Relaxed structures: Fm-3m MgS(100) on P4/nmm LiOH(001)

1 cell of MgS(100) on 1 of LiOH(001), with [01-1] along [100]; the film is strained by −4.3% and −4.3% in the plane and +2.9% along its normal. The learned potential PET-MAD placed the film on the substrate, for up to three pairs of terminations. DFT then relaxed up to 6 Å on each side of the interface, with the rest of the substrate held and the rest of the film rigid, and the same atoms of each slab alone.

The interface (10 H, 10 Li, 7 Mg, 10 O and 7 S atoms), relaxed in r2SCAN+rVV10:
44
Lattice="3.5046 0 0 0 3.5046 0 0 0 50.4" pbc="T T F"
H 3.504 1.744 6.615
O 0.003 1.748 7.571
Li 1.754 1.75 8.411
Li 0.002 3.501 8.412
O 1.756 3.502 9.255
H 1.742 3.493 10.214
H 3.496 1.746 10.691
O 0 1.752 11.651
Li 0 0 12.493
Li 1.752 1.752 12.493
O 1.752 0 13.335
H 1.752 0 14.299
H 0 1.752 14.774
O 0 1.752 15.737
Li 0 0 16.58
Li 1.752 1.752 16.58
O 1.752 0 17.422
H 1.752 0 18.386
H 0 1.752 18.86
O 0 1.752 19.824
Li 0 0 20.666
Li 1.752 1.752 20.666
O 1.752 0 21.508
H 1.753 0.003 22.469
H 0.036 1.79 22.896
O 0.027 1.778 23.856
Li 0.005 0.037 24.671
Li 1.79 1.756 24.67
O 1.81 0.057 25.552
H 1.263 3.014 26.16
Mg 2.176 0.425 27.844
S 0.396 2.15 27.84
S 2.163 0.413 30.497
Mg 0.412 2.166 30.481
Mg 2.163 0.412 33.155
S 0.41 2.164 33.155
S 2.163 0.412 35.821
Mg 0.41 2.164 35.821
Mg 2.163 0.412 38.488
S 0.41 2.164 38.488
S 2.161 0.41 41.118
Mg 0.408 2.163 41.219
Mg 2.162 0.409 43.673
S 0.411 2.16 43.887

The slab of P4/nmm LiOH(001) alone (10 H, 10 Li and 10 O atoms), relaxed in r2SCAN+rVV10:
30
Lattice="3.5046 0 0 0 3.5046 0 0 0 33.6" pbc="T T F"
H 3.504 1.744 6.836
O 0.003 1.748 7.792
Li 1.754 1.75 8.632
Li 0.002 3.501 8.633
O 1.756 3.502 9.476
H 1.742 3.493 10.435
H 3.496 1.746 10.912
O 0 1.752 11.872
Li 0 0 12.714
Li 1.752 1.752 12.714
O 1.752 0 13.556
H 1.752 0 14.52
H 0 1.752 14.995
O 0 1.752 15.958
Li 0 0 16.801
Li 1.752 1.752 16.801
O 1.752 0 17.643
H 1.752 0 18.607
H 0 1.752 19.081
O 0 1.752 20.045
Li 0 0 20.887
Li 1.752 1.752 20.887
O 1.752 0 21.729
H 1.745 3.501 22.69
H 0.007 1.735 23.188
O 0.014 1.738 24.149
Li 1.765 1.738 24.993
Li 0.012 3.49 24.993
O 1.765 3.49 25.831
H 1.761 3.488 26.789

The strained slab of Fm-3m MgS(100) alone (7 Mg and 7 S atoms), relaxed in r2SCAN+rVV10:
14
Lattice="3.5046 0 0 0 3.5046 0 0 0 30.24" pbc="T T F"
S 0.392 2.147 7.043
Mg 2.144 0.395 7.256
Mg 0.392 2.147 9.733
S 2.144 0.395 9.807
Mg 2.145 0.396 12.454
S 0.393 2.148 12.454
S 2.145 0.396 15.12
Mg 0.393 2.148 15.12
Mg 2.145 0.396 17.787
S 0.393 2.148 17.787
S 2.144 0.394 20.417
Mg 0.391 2.147 20.518
Mg 2.145 0.393 22.973
S 0.394 2.144 23.187
